Relaxed point defects in HfO2 (P21/c)

Each is one defect in a periodic cell, named by the atoms that it adds and removes. Nearby atoms may have rearranged, and its site needn't be the most stable one. Unless it was free, the lattice is the bulk crystal's, which may come from another functional.

Mo in place of one Hf atom (Hf23MoO48, charge -2), loosely relaxed in r2SCAN:
72
Lattice="5.9795 -5.1809 -5.2321 5.9795 5.1809 -5.2321 3.3849 0 10.4436" pbc="T T T"
O 8.44 0.812 -6.994
Hf 10.233 -0.219 -6.76
Hf 7.343 -2.863 -6.271
Hf 7.303 2.375 -6.317
O 9.035 -1.733 -6.032
O 10.856 1.241 -5.293
O 6.269 3.854 -5.204
O 6.24 -1.26 -5.102
O 11.36 -1.263 -5.104
O 8.067 -3.418 -4.434
O 8.039 1.727 -4.409
Hf 9.73 -2.388 -4.155
Hf 4.715 -2.439 -4.123
Hf 9.746 2.828 -4.134
Mo 6.742 -4.938 -3.665
Hf 6.875 0.213 -3.706
Hf 11.98 0.213 -3.691
O 8.616 -0.839 -3.416
O 5.318 1.317 -2.736
O 10.42 1.345 -2.713
O 5.11 -3.813 -2.606
O 5.83 -1.33 -2.49
O 10.914 -1.326 -2.474
O 5.789 3.786 -2.481
O 7.578 -4.299 -1.822
O 2.535 0.847 -1.829
O 7.626 0.868 -1.801
O 12.748 0.882 -1.822
Hf 4.237 -0.239 -1.538
Hf 9.336 -0.22 -1.52
Hf 14.489 -0.22 -1.535
Hf 6.424 -2.827 -1.088
Hf 6.434 2.364 -1.09
O 3.08 -1.762 -0.826
O 8.164 -1.725 -0.801
O 8.155 3.468 -0.805
O 4.888 1.241 -0.125
O 9.983 1.255 -0.12
O 5.371 -1.259 0.122
O 10.469 -1.26 0.131
O 7.205 -3.485 0.801
O 7.2 1.707 0.803
O 12.29 1.709 0.805
Hf 8.911 -2.389 1.089
Hf 8.915 2.815 1.073
Hf 6.013 0.218 1.526
Hf 11.131 0.205 1.553
O 2.612 -0.859 1.79
O 7.72 -0.89 1.809
O 12.8 -0.899 1.837
O 7.724 4.291 1.818
O 9.585 -3.88 2.469
O 4.455 1.339 2.493
O 9.54 1.333 2.489
O 10.02 -1.363 2.739
O 4.929 -1.326 2.73
O 10.067 3.835 2.68
O 6.769 0.882 3.409
Hf 3.315 -0.206 3.641
Hf 8.481 -0.242 3.71
Hf 5.585 -2.808 4.15
Hf 5.595 2.373 4.151
O 7.284 -1.709 4.426
O 7.279 3.509 4.438
O 9.042 -3.879 5.052
O 9.121 1.233 5.1
O 4.016 1.258 5.091
O 4.497 -1.255 5.325
O 6.349 1.728 6.016
Hf 8.107 2.886 6.304
Hf 5.191 0.21 6.72
O 6.898 -0.884 7.014

Mo in place of one Hf atom (Hf23MoO48, charge -1, atomic moments summing to 2.8 μB), relaxed in r2SCAN:
72
Lattice="5.9795 -5.1809 -5.2321 5.9795 5.1809 -5.2321 3.3849 0 10.4436" pbc="T T T"
O 8.455 0.856 -7.019
Hf 10.191 -0.214 -6.761
Hf 7.288 -2.842 -6.304
Hf 7.295 2.403 -6.314
O 9.013 -1.73 -6.033
O 10.853 1.244 -5.346
O 6.201 3.948 -5.156
O 11.327 -1.267 -5.115
O 6.223 -1.227 -5.113
O 8.015 -3.463 -4.43
O 8.037 1.742 -4.419
Hf 9.716 -2.397 -4.156
Hf 9.786 2.793 -4.155
Hf 6.868 0.227 -3.71
Hf 11.981 0.205 -3.714
O 8.59 -0.856 -3.428
O 5.245 -3.84 -2.702
O 5.301 1.332 -2.741
O 10.407 1.33 -2.74
O 5.807 -1.334 -2.506
O 10.893 -1.335 -2.503
O 5.776 3.807 -2.478
O 7.668 -4.274 -1.758
O 2.507 0.86 -1.822
O 7.613 0.869 -1.81
O 12.711 0.865 -1.834
Hf 4.218 -0.228 -1.541
Hf 9.332 -0.215 -1.534
Hf 14.463 -0.186 -1.54
Hf 6.436 -2.806 -1.101
Hf 6.433 2.362 -1.083
O 3.063 -1.741 -0.821
O 8.159 -1.713 -0.81
O 8.156 3.464 -0.818
O 4.871 1.242 -0.126
O 9.978 1.259 -0.127
O 5.374 -1.264 0.103
O 10.471 -1.251 0.112
O 7.175 -3.455 0.806
O 7.186 1.718 0.8
O 12.286 1.722 0.8
Hf 8.901 -2.376 1.073
Hf 8.9 2.813 1.076
Hf 6.008 0.213 1.516
Hf 11.115 0.22 1.525
Mo 0.96 0.128 1.698
O 2.712 -0.887 1.81
O 7.73 -0.868 1.799
O 12.825 -0.874 1.805
O 7.721 4.308 1.794
O 9.576 -3.865 2.433
O 4.447 1.327 2.484
O 9.545 1.342 2.484
O 4.974 -1.344 2.73
O 10.025 -1.344 2.724
O 10.047 3.849 2.698
O 6.761 0.889 3.398
Hf 3.388 -0.226 3.698
Hf 8.468 -0.219 3.696
Hf 5.588 -2.815 4.138
Hf 5.586 2.383 4.127
O 7.259 -1.678 4.422
O 7.28 3.49 4.411
O 8.989 -3.791 4.944
O 4.029 1.261 5.089
O 9.116 1.272 5.093
O 4.488 -1.255 5.33
O 6.339 1.727 6.01
Hf 8.071 -2.412 6.29
Hf 8.054 2.845 6.287
Hf 5.173 0.217 6.727
O 6.877 -0.879 7.018

Mo in place of one Hf atom (Hf47MoO96, charge +2), loosely relaxed in r2SCAN:
144
Lattice="-4.2497 10.3618 -5.2184 -4.2497 -10.3618 -5.2184 -6.8444 0 10.4574" pbc="T T T"
Mo -7.58 0.254 -8.929
O -9.071 1.265 -8.04
O -8.662 -1.301 -7.7
O -6.917 0.826 -7.086
O -6.865 -4.306 -7.013
Hf -10.276 -0.244 -6.717
Hf -8.038 -2.802 -6.281
Hf -8.041 2.402 -6.277
O -6.319 -1.711 -6.026
O -6.318 3.448 -6.02
O -9.601 1.263 -5.364
O -4.446 -9.115 -5.31
O -4.495 -3.928 -5.33
O -4.509 1.254 -5.331
O -4.48 6.479 -5.32
O -9.13 -1.258 -5.084
O -7.293 -3.456 -4.404
O -7.28 1.7 -4.431
O -7.287 6.907 -4.389
Hf -5.603 -7.53 -4.146
Hf -10.696 -2.374 -4.106
Hf -5.578 -2.38 -4.116
Hf -5.582 2.817 -4.112
Hf -5.588 7.992 -4.089
Hf -8.481 -4.958 -3.68
Hf -3.359 -4.969 -3.685
Hf -8.466 0.211 -3.684
Hf -3.363 0.219 -3.684
Hf -8.479 5.4 -3.669
Hf -3.363 5.403 -3.677
O -6.758 -6.042 -3.406
O -11.884 -0.873 -3.382
O -6.747 -0.872 -3.401
O -6.761 4.31 -3.399
O -4.916 -3.852 -2.712
O -10.045 -3.845 -2.7
O -10.038 1.33 -2.723
O -4.923 1.341 -2.714
O -4.927 6.532 -2.699
O -4.47 -6.549 -2.483
O -9.557 -1.332 -2.476
O -4.431 -1.336 -2.474
O -9.566 3.846 -2.469
O -4.443 3.859 -2.48
O -7.729 -4.304 -1.791
O -2.609 -4.314 -1.794
O -12.853 0.887 -1.768
O -7.723 0.875 -1.799
O -2.612 0.883 -1.801
O -7.734 6.056 -1.785
Hf -6.021 -5.391 -1.507
Hf -11.125 -0.207 -1.513
Hf -6.009 -0.218 -1.507
Hf -6.02 4.968 -1.501
Hf -8.896 -2.798 -1.07
Hf -3.778 -2.803 -1.062
Hf -8.898 2.368 -1.077
Hf -3.804 2.381 -1.073
Hf -8.918 7.552 -1.064
O -7.195 -6.889 -0.779
O -12.308 -1.704 -0.766
O -7.185 -1.714 -0.783
O -2.013 -1.724 -0.771
O -7.193 3.463 -0.784
O -2.063 3.457 -0.801
O -7.197 8.646 -0.777
O -10.494 -3.901 -0.087
O -5.345 -3.922 -0.101
O -10.491 1.266 -0.094
O -5.356 1.258 -0.1
O -10.481 6.431 -0.095
O -5.362 6.438 -0.094
O -9.996 -6.424 0.13
O -4.867 -6.441 0.131
O -4.865 -1.258 0.137
O -9.995 -1.248 0.137
O -9.997 3.925 0.147
O -4.875 3.923 0.133
O -8.163 -8.65 0.821
O -8.16 -3.465 0.819
O -13.281 -3.432 0.846
O -8.172 1.719 0.822
O -3.032 1.707 0.807
O -8.166 6.907 0.826
O -13.338 1.61 0.897
Hf -6.449 -7.557 1.099
Hf -11.541 -2.41 1.076
Hf -6.444 -2.371 1.106
Hf -11.502 2.833 1.128
Hf -6.448 2.806 1.104
Hf -9.328 -4.962 1.541
Hf -9.338 0.219 1.539
Hf -4.228 0.219 1.545
Hf -9.329 5.409 1.542
O -7.634 -6.072 1.845
O -7.641 -0.881 1.833
O -2.513 -0.882 1.841
O -12.896 -0.807 1.791
O -7.622 4.313 1.828
O -12.754 4.265 1.851
O -10.902 -3.851 2.512
O -5.805 -3.851 2.516
O -10.949 1.327 2.511
O -5.795 1.331 2.513
O -10.908 6.506 2.517
O -10.428 -6.517 2.738
O -10.53 -1.33 2.724
O -10.42 3.842 2.744
O -5.309 3.846 2.742
O -5.318 -1.331 2.753
O -10.439 9.029 2.796
O -8.606 -4.322 3.443
O -8.625 0.861 3.434
O -3.453 0.896 3.415
O -8.592 6.061 3.44
Hf -11.998 -5.387 3.713
Hf -6.889 -5.406 3.72
Hf -6.89 -0.216 3.719
Hf -11.987 4.976 3.727
Hf -6.869 4.962 3.709
Hf -11.983 -0.207 3.759
Hf -9.795 -7.959 4.105
Hf -9.777 -2.813 4.157
Hf -9.769 2.378 4.162
Hf -4.656 2.373 4.151
Hf -9.747 7.54 4.151
O -8.072 -1.721 4.44
O -8.06 3.464 4.429
O -8.077 -6.926 4.487
O -6.232 1.258 5.123
O -10.847 -6.449 5.36
O -10.856 -1.252 5.361
O -5.759 -1.258 5.373
O -10.868 3.94 5.361
O -10.793 9.236 5.492
O -9.031 -3.475 6.045
O -9.042 1.726 6.044
Hf -7.318 -2.382 6.331
Hf -7.321 2.813 6.31
Hf -5.091 0.217 6.767
O -8.487 4.323 7.041
O -8.488 -0.87 7.053
O -6.67 1.344 7.735
Hf -7.763 -0.199 8.92

Mo in place of one Hf atom (Hf47MoO96, atomic moments summing to 1.9 μB), relaxed in r2SCAN:
144
Lattice="-4.2497 10.3618 -5.2184 -4.2497 -10.3618 -5.2184 -6.8444 0 10.4574" pbc="T T T"
Mo -7.626 0.222 -8.882
O -8.681 -1.329 -7.716
O -6.867 0.889 -7.076
O -6.859 -4.31 -7.02
Hf -10.258 -0.217 -6.739
Hf -8.032 -2.806 -6.3
Hf -8.044 2.383 -6.302
O -6.324 -1.705 -6.023
O -6.319 3.461 -6.023
O -4.482 -9.128 -5.286
O -4.493 -3.925 -5.336
O -9.607 1.26 -5.329
O -4.498 1.253 -5.342
O -4.49 6.44 -5.335
O -9.123 -1.257 -5.098
O -7.29 -3.459 -4.411
O -7.282 1.703 -4.432
O -7.288 6.902 -4.408
Hf -5.572 -7.556 -4.124
Hf -10.693 -2.374 -4.125
Hf -5.574 -2.37 -4.131
Hf -5.575 2.805 -4.132
Hf -5.564 8.005 -4.128
Hf -8.469 -4.962 -3.686
Hf -3.355 -4.962 -3.693
Hf -8.47 0.216 -3.689
Hf -3.352 0.214 -3.69
Hf -8.466 5.402 -3.687
Hf -3.356 5.398 -3.691
O -6.752 -6.048 -3.408
O -11.867 -0.87 -3.403
O -6.752 -0.872 -3.406
O -6.752 4.306 -3.408
O -4.937 -9.031 -2.711
O -10.039 -3.846 -2.715
O -4.923 -3.845 -2.722
O -10.036 1.336 -2.717
O -4.919 1.334 -2.723
O -4.921 6.522 -2.72
O -4.442 -6.514 -2.486
O -9.555 -1.333 -2.483
O -4.438 -1.334 -2.486
O -9.556 3.849 -2.48
O -4.44 3.848 -2.486
O -7.727 -4.307 -1.796
O -2.611 -4.309 -1.803
O -12.836 0.87 -1.795
O -7.723 0.876 -1.801
O -2.606 0.868 -1.796
O -7.726 6.051 -1.797
Hf -6.012 -5.393 -1.518
Hf -11.123 -0.216 -1.51
Hf -6.009 -0.216 -1.517
Hf -6.008 4.964 -1.517
Hf -8.905 -2.805 -1.071
Hf -3.784 -2.807 -1.076
Hf -8.902 2.377 -1.074
Hf -3.784 2.372 -1.079
Hf -8.903 7.554 -1.073
O -7.186 -6.897 -0.794
O -12.293 -1.728 -0.793
O -7.187 -1.717 -0.793
O -2.064 -1.719 -0.799
O -7.185 3.465 -0.792
O -2.061 3.451 -0.802
O -7.186 8.639 -0.795
O -10.476 -3.921 -0.1
O -5.354 -3.922 -0.109
O -10.465 1.257 -0.105
O -5.356 1.258 -0.11
O -10.473 6.436 -0.103
O -5.354 6.438 -0.111
O -9.991 -6.436 0.136
O -4.871 -6.436 0.123
O -9.989 -1.256 0.134
O -4.873 -1.255 0.126
O -9.991 3.924 0.133
O -4.871 3.926 0.126
O -8.16 -8.64 0.818
O -13.273 -3.468 0.821
O -8.159 -3.463 0.817
O -13.274 1.713 0.82
O -8.156 1.719 0.816
O -3.046 1.723 0.814
O -8.16 6.898 0.816
Hf -6.443 -7.552 1.096
Hf -11.571 -2.37 1.098
Hf -6.444 -2.373 1.096
Hf -11.57 2.798 1.107
Hf -6.44 2.809 1.096
Hf -9.338 -4.963 1.542
Hf -9.334 0.22 1.536
Hf -4.221 0.219 1.535
Hf -9.337 5.396 1.539
O -7.619 -6.051 1.821
O -12.771 -0.859 1.808
O -7.622 -0.872 1.82
O -2.509 -0.873 1.815
O -12.732 4.317 1.825
O -7.619 4.309 1.819
O -10.905 -3.845 2.509
O -5.788 -3.847 2.502
O -10.903 1.333 2.509
O -5.792 1.335 2.507
O -10.905 6.515 2.509
O -10.42 -6.518 2.749
O -10.45 -1.329 2.738
O -5.309 -1.333 2.738
O -10.422 3.845 2.747
O -5.306 3.849 2.739
O -10.42 9.026 2.741
O -8.595 -4.311 3.433
O -8.595 0.869 3.43
O -3.479 0.872 3.426
O -8.594 6.048 3.43
Hf -11.986 -5.402 3.716
Hf -6.875 -5.399 3.71
Hf -11.99 -0.211 3.702
Hf -6.876 -0.217 3.711
Hf -11.988 4.966 3.715
Hf -6.877 4.965 3.71
Hf -4.654 2.375 4.148
Hf -9.76 -8.002 4.169
Hf -9.773 -2.807 4.151
Hf -9.767 2.374 4.154
Hf -9.767 7.558 4.152
O -8.054 -6.905 4.434
O -8.056 -1.719 4.429
O -8.05 3.46 4.434
O -6.225 1.257 5.124
O -5.741 -1.257 5.35
O -10.854 -6.439 5.362
O -10.852 -1.255 5.355
O -10.854 3.925 5.359
O -10.837 9.109 5.35
O -9.028 -3.459 6.04
O -9.027 1.72 6.046
Hf -7.308 -2.374 6.319
Hf -7.307 2.807 6.328
Hf -5.085 0.217 6.76
O -8.482 -0.874 7.049
O -8.483 4.309 7.046
O -6.66 1.332 7.748
Hf -7.73 -0.222 8.942

Mo in place of one Hf atom (Hf47MoO96, charge +1, atomic moments summing to 0.9 μB), relaxed in r2SCAN:
144
Lattice="-4.2497 10.3618 -5.2184 -4.2497 -10.3618 -5.2184 -6.8444 0 10.4574" pbc="T T T"
Mo -7.575 0.266 -8.904
O -9.107 1.298 -7.983
O -8.676 -1.314 -7.706
O -6.886 0.858 -7.086
O -6.86 -4.307 -7.018
Hf -10.263 -0.23 -6.734
Hf -8.036 -2.803 -6.295
Hf -8.044 2.395 -6.288
O -6.321 -1.705 -6.021
O -6.318 3.446 -6.026
O -4.459 -9.126 -5.298
O -4.495 -3.928 -5.333
O -4.507 1.245 -5.341
O -9.603 1.263 -5.349
O -4.487 6.453 -5.332
O -9.128 -1.259 -5.093
O -7.293 -3.459 -4.409
O -7.281 1.699 -4.434
O -7.281 6.907 -4.398
Hf -5.588 -7.545 -4.135
Hf -10.695 -2.376 -4.118
Hf -5.576 -2.378 -4.122
Hf -5.577 2.806 -4.125
Hf -5.561 8.008 -4.11
Hf -8.475 -4.963 -3.687
Hf -3.358 -4.967 -3.691
Hf -8.468 0.209 -3.69
Hf -3.355 0.212 -3.687
Hf -8.467 5.403 -3.681
Hf -3.362 5.398 -3.686
O -6.753 -6.047 -3.409
O -11.875 -0.871 -3.394
O -6.748 -0.874 -3.404
O -6.754 4.305 -3.407
O -4.918 -3.851 -2.718
O -10.041 -3.847 -2.71
O -10.037 1.329 -2.721
O -4.919 1.334 -2.72
O -4.924 6.527 -2.712
O -4.456 -6.534 -2.484
O -9.558 -1.332 -2.479
O -4.433 -1.339 -2.48
O -9.562 3.846 -2.476
O -4.442 3.848 -2.485
O -7.729 -4.308 -1.794
O -2.61 -4.317 -1.801
O -12.848 0.878 -1.777
O -7.725 0.872 -1.802
O -2.602 0.871 -1.798
O -7.73 6.052 -1.792
Hf -6.016 -5.391 -1.513
Hf -11.127 -0.214 -1.512
Hf -6.008 -0.219 -1.514
Hf -6.013 4.965 -1.512
Hf -8.902 -2.803 -1.072
Hf -3.774 -2.807 -1.067
Hf -8.901 2.371 -1.077
Hf -3.792 2.372 -1.079
Hf -8.909 7.554 -1.072
O -7.188 -6.895 -0.789
O -12.299 -1.722 -0.784
O -7.186 -1.717 -0.789
O -2.031 -1.724 -0.787
O -7.188 3.46 -0.793
O -2.06 3.451 -0.799
O -7.188 8.645 -0.79
O -10.483 -3.914 -0.095
O -5.348 -3.922 -0.105
O -10.488 1.262 -0.099
O -5.356 1.256 -0.107
O -10.476 6.432 -0.101
O -5.357 6.439 -0.106
O -9.995 -6.434 0.132
O -4.87 -6.441 0.126
O -9.996 -1.254 0.135
O -4.869 -1.258 0.13
O -9.999 3.917 0.142
O -4.873 3.922 0.126
O -8.165 -8.646 0.821
O -13.266 -3.476 0.819
O -8.161 -3.464 0.818
O -8.167 1.719 0.817
O -3.036 1.716 0.811
O -8.164 6.904 0.818
O -13.331 1.668 0.856
Hf -6.448 -7.557 1.098
Hf -11.568 -2.39 1.085
Hf -6.443 -2.375 1.1
Hf -11.529 2.818 1.119
Hf -6.445 2.806 1.098
Hf -9.335 -4.964 1.539
Hf -9.338 0.217 1.536
Hf -4.223 0.218 1.539
Hf -9.33 5.403 1.538
O -7.628 -6.063 1.831
O -12.856 -0.874 1.808
O -7.631 -0.876 1.824
O -2.509 -0.875 1.824
O -12.747 4.277 1.832
O -7.62 4.31 1.82
O -5.796 -3.852 2.509
O -10.907 -3.847 2.506
O -10.934 1.327 2.504
O -5.793 1.331 2.509
O -10.907 6.507 2.512
O -10.422 -6.519 2.743
O -10.492 -1.329 2.73
O -5.313 -1.331 2.743
O -10.423 3.838 2.738
O -5.308 3.847 2.739
O -10.428 9.025 2.763
O -8.602 -4.32 3.436
O -8.613 0.861 3.431
O -3.463 0.885 3.418
O -8.593 6.054 3.427
Hf -11.993 -5.394 3.713
Hf -6.885 -5.404 3.714
Hf -11.986 -0.218 3.728
Hf -6.884 -0.218 3.714
Hf -11.989 4.965 3.719
Hf -6.875 4.963 3.708
Hf -9.784 -7.98 4.125
Hf -4.655 2.375 4.148
Hf -9.776 -2.813 4.152
Hf -9.772 2.37 4.155
Hf -9.761 7.55 4.154
O -8.065 -1.723 4.432
O -8.058 3.459 4.43
O -8.067 -6.923 4.463
O -6.228 1.255 5.122
O -10.849 -6.447 5.357
O -10.855 -1.256 5.355
O -5.749 -1.259 5.359
O -10.86 3.928 5.357
O -10.785 9.151 5.417
O -9.03 -3.471 6.041
O -9.035 1.719 6.041
Hf -7.314 -2.38 6.324
Hf -7.316 2.809 6.317
Hf -5.09 0.214 6.763
O -8.49 4.308 7.047
O -8.483 -0.874 7.054
O -6.665 1.339 7.742
Hf -7.737 -0.217 8.938

Mo in place of one Hf atom (Hf23MoO48, charge +2), loosely relaxed in HSE06:
72
Lattice="5.9795 -5.1809 -5.2321 5.9795 5.1809 -5.2321 3.3849 0 10.4436" pbc="T T T"
O 8.524 0.901 -7.069
Hf 10.186 -0.267 -6.749
Hf 7.277 -2.777 -6.369
Hf 7.346 2.347 -6.333
O 8.997 -1.742 -5.972
O 10.842 1.281 -5.397
O 6.212 -1.251 -5.122
O 11.319 -1.256 -5.106
O 6.276 4.077 -4.951
O 7.981 -3.593 -4.362
O 8.064 1.714 -4.435
Hf 9.776 2.772 -4.187
Hf 9.827 -2.357 -4.118
Hf 6.882 0.213 -3.702
Hf 12.01 0.223 -3.723
O 8.572 -0.928 -3.409
O 5.424 -3.932 -2.85
O 10.437 1.318 -2.772
O 5.319 1.328 -2.727
O 5.754 -1.364 -2.508
O 10.918 -1.343 -2.511
O 5.806 3.87 -2.482
O 7.56 -4.358 -1.905
O 12.748 0.904 -1.855
O 2.5 0.9 -1.799
O 7.629 0.865 -1.832
Hf 14.432 -0.195 -1.558
Hf 4.21 -0.205 -1.529
Hf 9.341 -0.22 -1.545
Hf 6.446 -2.78 -1.094
Hf 6.466 2.365 -1.094
O 3.036 -1.695 -0.775
O 8.161 -1.732 -0.82
O 8.161 3.475 -0.813
O 4.865 1.262 -0.109
O 10 1.262 -0.146
O 5.361 -1.264 0.109
O 10.466 -1.256 0.101
O 7.207 -3.495 0.736
O 7.187 1.713 0.782
O 12.323 1.693 0.753
Hf 8.893 -2.363 1.066
Hf 8.901 2.802 1.08
Hf 6.005 0.223 1.516
Hf 11.132 0.216 1.498
Mo 0.929 0.262 1.503
O 7.7 -0.891 1.815
O 2.421 -0.806 1.773
O 7.728 4.301 1.817
O 12.815 -0.915 1.851
O 9.551 -3.831 2.483
O 4.411 1.324 2.494
O 9.578 1.324 2.469
O 4.797 -1.329 2.701
O 10.029 -1.325 2.713
O 10.022 3.85 2.776
O 6.746 0.887 3.392
Hf 3.358 -0.2 3.735
Hf 8.461 -0.194 3.679
Hf 5.563 -2.806 4.127
Hf 5.602 2.382 4.155
O 7.278 -1.697 4.42
O 7.35 3.475 4.46
O 9.181 -3.926 5.115
O 4.019 1.255 5.1
O 9.148 1.3 5.092
O 4.484 -1.252 5.353
O 6.331 1.719 6.028
Hf 8.014 -2.349 6.27
Hf 8.037 2.808 6.34
Hf 5.147 0.221 6.763
O 6.841 -0.881 7.046

Mo in place of one Hf atom (Hf23MoO48, charge +1, atomic moments summing to 1 μB), loosely relaxed in HSE06:
72
Lattice="5.9795 -5.1809 -5.2321 5.9795 5.1809 -5.2321 3.3849 0 10.4436" pbc="T T T"
O 8.51 0.895 -7.064
Hf 10.192 -0.24 -6.756
Hf 7.294 -2.796 -6.343
Hf 7.324 2.369 -6.317
O 9.008 -1.732 -5.995
O 10.853 1.27 -5.376
O 6.214 -1.261 -5.113
O 11.324 -1.26 -5.107
O 6.285 3.975 -5.036
O 7.997 -3.533 -4.405
O 8.072 1.685 -4.445
Hf 9.755 2.792 -4.166
Hf 9.8 -2.365 -4.128
Hf 6.879 0.211 -3.703
Hf 12.007 0.217 -3.711
O 8.573 -0.92 -3.404
O 5.38 -3.896 -2.783
O 10.437 1.323 -2.758
O 5.323 1.337 -2.732
O 5.766 -1.351 -2.497
O 10.909 -1.343 -2.504
O 5.799 3.869 -2.492
O 7.593 -4.321 -1.905
O 2.508 0.889 -1.809
O 7.632 0.876 -1.831
O 12.755 0.89 -1.84
Hf 4.216 -0.21 -1.53
Hf 9.339 -0.223 -1.538
Hf 14.456 -0.215 -1.541
Hf 6.438 -2.788 -1.087
Hf 6.457 2.371 -1.093
O 3.047 -1.709 -0.786
O 8.156 -1.723 -0.808
O 8.154 3.483 -0.803
O 4.871 1.26 -0.117
O 10 1.258 -0.139
O 5.355 -1.262 0.118
O 10.466 -1.259 0.109
O 7.21 -3.498 0.748
O 7.192 1.71 0.782
O 12.316 1.702 0.767
Hf 8.899 -2.37 1.071
Hf 8.905 2.808 1.08
Hf 6.014 0.221 1.517
Hf 11.129 0.218 1.512
Mo 0.932 0.273 1.532
O 2.474 -0.876 1.794
O 7.707 -0.894 1.816
O 12.825 -0.898 1.831
O 7.726 4.294 1.823
O 9.56 -3.839 2.489
O 4.43 1.324 2.488
O 9.568 1.329 2.478
O 4.843 -1.331 2.713
O 10.031 -1.328 2.721
O 10.033 3.849 2.744
O 6.753 0.879 3.397
Hf 3.36 -0.213 3.708
Hf 8.467 -0.207 3.687
Hf 5.575 -2.813 4.131
Hf 5.598 2.375 4.152
O 7.29 -1.714 4.422
O 7.329 3.472 4.444
O 9.168 -3.946 5.135
O 4.016 1.252 5.096
O 9.141 1.275 5.095
O 4.489 -1.256 5.344
O 6.335 1.719 6.021
Hf 8.027 -2.366 6.289
Hf 8.058 2.826 6.322
Hf 5.155 0.222 6.751
O 6.852 -0.88 7.039

Mo in place of one Hf atom (Hf23MoO48, charge -1, atomic moments summing to 2.8 μB), loosely relaxed in HSE06:
72
Lattice="5.9795 -5.1809 -5.2321 5.9795 5.1809 -5.2321 3.3849 0 10.4436" pbc="T T T"
O 8.462 0.868 -7.032
Hf 10.19 -0.215 -6.767
Hf 7.293 -2.841 -6.301
Hf 7.296 2.401 -6.31
O 9.008 -1.719 -6.025
O 10.861 1.243 -5.351
O 11.316 -1.269 -5.113
O 6.214 -1.23 -5.109
O 6.194 3.954 -5.148
O 8.018 -3.478 -4.439
O 8.043 1.734 -4.428
Hf 9.71 -2.396 -4.161
Hf 9.784 2.793 -4.155
Hf 6.868 0.228 -3.709
Hf 11.981 0.204 -3.713
O 8.581 -0.867 -3.416
O 5.259 -3.844 -2.713
O 5.31 1.331 -2.745
O 10.415 1.328 -2.743
O 5.8 -1.334 -2.502
O 10.883 -1.336 -2.499
O 5.771 3.813 -2.479
O 7.675 -4.268 -1.769
O 2.512 0.868 -1.831
O 7.619 0.878 -1.821
O 12.716 0.874 -1.844
Hf 4.218 -0.228 -1.547
Hf 9.329 -0.216 -1.538
Hf 14.46 -0.19 -1.543
Hf 6.435 -2.811 -1.101
Hf 6.434 2.364 -1.084
O 3.056 -1.73 -0.808
O 8.153 -1.706 -0.799
O 8.15 3.471 -0.806
O 4.88 1.243 -0.129
O 9.987 1.259 -0.131
O 5.364 -1.264 0.107
O 10.462 -1.251 0.116
O 7.18 -3.463 0.795
O 7.191 1.709 0.788
O 12.293 1.713 0.786
Hf 8.899 -2.375 1.073
Hf 8.898 2.818 1.074
Hf 6.01 0.213 1.521
Hf 11.119 0.221 1.528
Mo 0.966 0.125 1.711
O 2.706 -0.897 1.824
O 7.726 -0.876 1.81
O 12.822 -0.879 1.811
O 7.713 4.3 1.806
O 9.582 -3.866 2.432
O 4.453 1.327 2.48
O 9.554 1.341 2.478
O 4.967 -1.342 2.734
O 10.016 -1.343 2.726
O 10.038 3.85 2.704
O 6.767 0.898 3.388
Hf 3.386 -0.23 3.699
Hf 8.467 -0.218 3.696
Hf 5.59 -2.812 4.139
Hf 5.588 2.381 4.129
O 7.256 -1.672 4.431
O 7.272 3.5 4.423
O 8.998 -3.792 4.94
O 4.037 1.262 5.086
O 9.124 1.276 5.089
O 4.481 -1.254 5.335
O 6.345 1.719 6
Hf 8.069 -2.41 6.289
Hf 8.053 2.846 6.285
Hf 5.175 0.219 6.731
O 6.87 -0.889 7.03

Mo in place of one Hf atom (Hf23MoO48, charge -2), loosely relaxed in HSE06:
72
Lattice="5.9795 -5.1809 -5.2321 5.9795 5.1809 -5.2321 3.3849 0 10.4436" pbc="T T T"
O 8.445 0.823 -7.009
Hf 10.233 -0.216 -6.77
Hf 7.348 -2.865 -6.263
Hf 7.303 2.377 -6.312
O 9.031 -1.717 -6.027
O 10.867 1.24 -5.295
O 6.245 3.85 -5.205
O 6.231 -1.264 -5.098
O 11.349 -1.262 -5.102
O 8.078 -3.424 -4.447
O 8.047 1.717 -4.421
Hf 9.726 -2.388 -4.163
Hf 4.717 -2.445 -4.122
Hf 9.744 2.832 -4.135
Mo 6.747 -4.939 -3.652
Hf 6.877 0.213 -3.706
Hf 11.983 0.213 -3.689
O 8.61 -0.848 -3.406
O 5.326 1.314 -2.744
O 10.428 1.344 -2.716
O 5.115 -3.806 -2.603
O 5.824 -1.328 -2.488
O 10.903 -1.325 -2.473
O 5.762 3.778 -2.475
O 7.596 -4.282 -1.815
O 2.54 0.855 -1.838
O 7.631 0.879 -1.815
O 12.752 0.891 -1.833
Hf 4.235 -0.24 -1.542
Hf 9.333 -0.221 -1.521
Hf 14.484 -0.22 -1.533
Hf 6.43 -2.829 -1.091
Hf 6.435 2.365 -1.09
O 3.073 -1.753 -0.817
O 8.157 -1.712 -0.788
O 8.149 3.473 -0.794
O 4.898 1.242 -0.13
O 9.991 1.256 -0.122
O 5.361 -1.26 0.124
O 10.461 -1.26 0.134
O 7.207 -3.487 0.795
O 7.204 1.699 0.792
O 12.297 1.7 0.796
Hf 8.91 -2.388 1.086
Hf 8.911 2.816 1.07
Hf 6.015 0.217 1.527
Hf 11.133 0.206 1.552
O 2.616 -0.876 1.806
O 7.717 -0.897 1.822
O 12.796 -0.905 1.838
O 7.72 4.284 1.831
O 9.592 -3.881 2.465
O 4.464 1.338 2.487
O 9.549 1.333 2.484
O 10.013 -1.362 2.742
O 4.93 -1.329 2.735
O 10.057 3.837 2.683
O 6.776 0.89 3.398
Hf 3.312 -0.209 3.637
Hf 8.48 -0.242 3.711
Hf 5.589 -2.81 4.154
Hf 5.596 2.372 4.151
O 7.28 -1.702 4.439
O 7.265 3.52 4.448
O 9.051 -3.88 5.05
O 9.13 1.235 5.097
O 4.027 1.259 5.088
O 4.491 -1.257 5.33
O 6.356 1.716 6.004
Hf 8.099 2.885 6.301
Hf 5.193 0.211 6.725
O 6.891 -0.897 7.026
